Relaxed structures: P6422 TaSi2(10-10) on Pm-3m Ca3SnO(110)

1 cell of TaSi2(10-10) on 1 of Ca3SnO(110), with [1-210] along [001]; the film is strained by +3.8% and +0.9% in the plane and −0.8% along its normal. The learned potential PET-MAD placed the film on the substrate, for up to three pairs of terminations. DFT then relaxed up to 6 Å on each side of the interface, with the rest of the substrate held and the rest of the film rigid, and the same atoms of each slab alone.

The interface (21 Ca, 7 O, 18 Si, 7 Sn and 9 Ta atoms), relaxed in r2SCAN+rVV10:
62
Lattice="4.8088 0 0 0 6.8006 0 0 0 50.4" pbc="T T F"
Ca 2.397 5.445 7.453
Ca 4.806 3.309 8.762
O 2.398 3.603 8.806
Sn 4.805 6.731 8.858
Ca 2.404 1.62 10.294
Ca 2.404 5.021 10.637
Ca 4.808 0.031 12.199
Sn 4.806 3.364 12.217
O 2.401 6.799 12.23
Ca 2.404 1.7 13.888
Ca 2.404 5.101 13.888
Sn 0 0 15.588
Ca 0 3.4 15.588
O 2.404 3.4 15.588
Ca 2.404 1.7 17.288
Ca 2.404 5.101 17.288
Ca 0 0 18.989
O 2.404 0 18.989
Sn 0 3.4 18.989
Ca 2.404 1.7 20.689
Ca 2.404 5.101 20.689
Sn 0 0 22.389
Ca 0 3.4 22.389
O 2.404 3.4 22.389
Ca 2.404 1.7 24.089
Ca 2.404 5.101 24.089
Ca 0.014 0.038 25.785
O 2.419 0.004 25.759
Sn 0.014 3.379 25.761
Ca 2.429 5.011 27.354
Ca 2.435 1.697 27.633
O 2.444 3.528 29.022
Sn 0.027 6.784 29.093
Ca 0.03 3.223 29.464
Ca 2.407 5.177 30.578
Ta 0.293 0.389 31.909
Si 1.431 2.642 32.389
Si 4.437 4.748 32.444
Si 2.722 0.384 33.001
Ta 3.986 2.569 33.819
Ta 1.701 4.868 33.893
Si 0.413 0.323 34.602
Si 1.541 2.567 35.185
Si 4.13 4.88 35.183
Ta 2.82 0.32 35.845
Si 4.073 2.599 36.512
Si 1.591 4.837 36.526
Si 0.417 0.32 37.186
Ta 1.622 2.575 37.923
Ta 4.028 4.861 37.922
Si 2.824 0.317 38.679
Si 3.974 2.562 39.279
Si 1.677 4.874 39.278
Ta 0.418 0.317 39.929
Si 1.686 2.63 40.525
Si 3.961 4.808 40.531
Si 2.825 0.317 41.319
Ta 4.083 2.56 41.968
Ta 1.57 4.87 41.968
Si 0.42 0.312 42.659
Si 1.773 2.384 43.025
Si 3.878 5.037 43.032

The strained slab of P6422 TaSi2(10-10) alone (18 Si and 9 Ta atoms), relaxed in r2SCAN+rVV10:
27
Lattice="4.8088 0 0 0 6.8006 0 0 0 24" pbc="T T F"
Ta 0.492 0.306 6.508
Si 1.576 2.538 6.874
Si 4.206 4.882 6.855
Si 2.897 0.329 7.501
Ta 4.072 2.591 8.231
Ta 1.703 4.87 8.229
Si 0.485 0.328 9.077
Si 1.621 2.577 9.604
Si 4.159 4.877 9.603
Ta 2.89 0.325 10.31
Si 4.14 2.611 10.92
Si 1.636 4.844 10.921
Si 0.485 0.326 11.63
Ta 1.686 2.583 12.342
Ta 4.092 4.869 12.341
Si 2.888 0.325 13.098
Si 4.038 2.569 13.699
Si 1.741 4.881 13.697
Ta 0.482 0.325 14.348
Si 1.75 2.638 14.944
Si 4.025 4.816 14.95
Si 2.889 0.325 15.738
Ta 4.147 2.567 16.387
Ta 1.634 4.878 16.388
Si 0.484 0.32 17.078
Si 1.837 2.392 17.444
Si 3.942 5.045 17.451

The interface (21 Ca, 7 O, 18 Si, 7 Sn and 9 Ta atoms), relaxed in r2SCAN+rVV10:
62
Lattice="4.8088 0 0 0 6.8006 0 0 0 50.4" pbc="T T F"
Ca 2.397 5.445 7.415
Ca 4.806 3.309 8.724
O 2.398 3.603 8.768
Sn 4.805 6.731 8.82
Ca 2.404 1.62 10.256
Ca 2.404 5.021 10.599
Ca 4.808 0.031 12.161
Sn 4.806 3.364 12.178
O 2.401 6.799 12.191
Ca 2.404 1.7 13.85
Ca 2.404 5.101 13.85
Sn 0 0 15.55
Ca 0 3.4 15.55
O 2.404 3.4 15.55
Ca 2.404 1.7 17.25
Ca 2.404 5.101 17.25
Ca 0 0 18.951
O 2.404 0 18.951
Sn 0 3.4 18.951
Ca 2.404 1.7 20.651
Ca 2.404 5.101 20.651
Sn 0 0 22.351
Ca 0 3.4 22.351
O 2.404 3.4 22.351
Ca 2.404 1.7 24.051
Ca 2.404 5.101 24.051
Ca 4.794 0.014 25.735
Sn 4.803 3.37 25.729
O 2.383 6.78 25.72
Ca 2.397 4.947 27.353
Ca 2.399 1.618 27.581
O 2.406 3.415 29.004
Sn 4.789 6.633 29.022
Ca 0.009 3.114 29.418
Ca 2.507 5.182 30.567
Si 4.162 0.581 31.627
Si 2.081 2.603 31.922
Si 0.391 5.196 32.54
Ta 4.363 2.781 33.064
Ta 1.865 0.435 33.178
Si 3.044 5.002 33.924
Si 4.229 0.476 34.465
Si 1.962 2.775 34.477
Ta 0.68 5.022 35.229
Si 1.945 0.492 35.814
Si 4.242 2.736 35.788
Si 3.095 5.027 36.475
Ta 4.296 0.488 37.21
Ta 1.893 2.773 37.209
Si 0.691 5.031 37.96
Si 1.83 0.497 38.593
Si 4.361 2.764 38.59
Ta 3.093 5.028 39.226
Si 4.34 0.504 39.902
Si 1.848 2.754 39.902
Si 0.694 5.031 40.449
Ta 1.891 0.486 41.285
Ta 4.298 2.777 41.284
Si 3.091 5.028 42.05
Si 4.403 0.496 42.633
Si 1.786 2.758 42.641
Ta 0.683 5.024 43.004

The strained slab of P6422 TaSi2(10-10) alone (18 Si and 9 Ta atoms), relaxed in r2SCAN+rVV10:
27
Lattice="4.8088 0 0 0 6.8006 0 0 0 24" pbc="T T F"
Si 4.079 0.233 6.465
Si 1.921 2.962 6.465
Si 0.594 4.997 6.944
Ta 1.753 0.467 7.574
Ta 4.246 2.727 7.573
Si 2.999 4.997 8.289
Si 4.143 0.46 8.972
Si 1.855 2.733 8.971
Ta 0.595 4.996 9.663
Si 1.847 0.453 10.252
Si 4.152 2.739 10.252
Si 3 4.997 10.917
Ta 4.201 0.454 11.659
Ta 1.798 2.739 11.658
Si 0.596 4.997 12.409
Si 1.735 0.463 13.042
Si 4.267 2.73 13.039
Ta 2.998 4.994 13.675
Si 4.245 0.47 14.351
Si 1.754 2.72 14.351
Si 0.599 4.997 14.898
Ta 1.797 0.452 15.735
Ta 4.204 2.743 15.733
Si 2.996 4.994 16.499
Si 4.308 0.462 17.082
Si 1.692 2.724 17.09
Ta 0.588 4.99 17.453
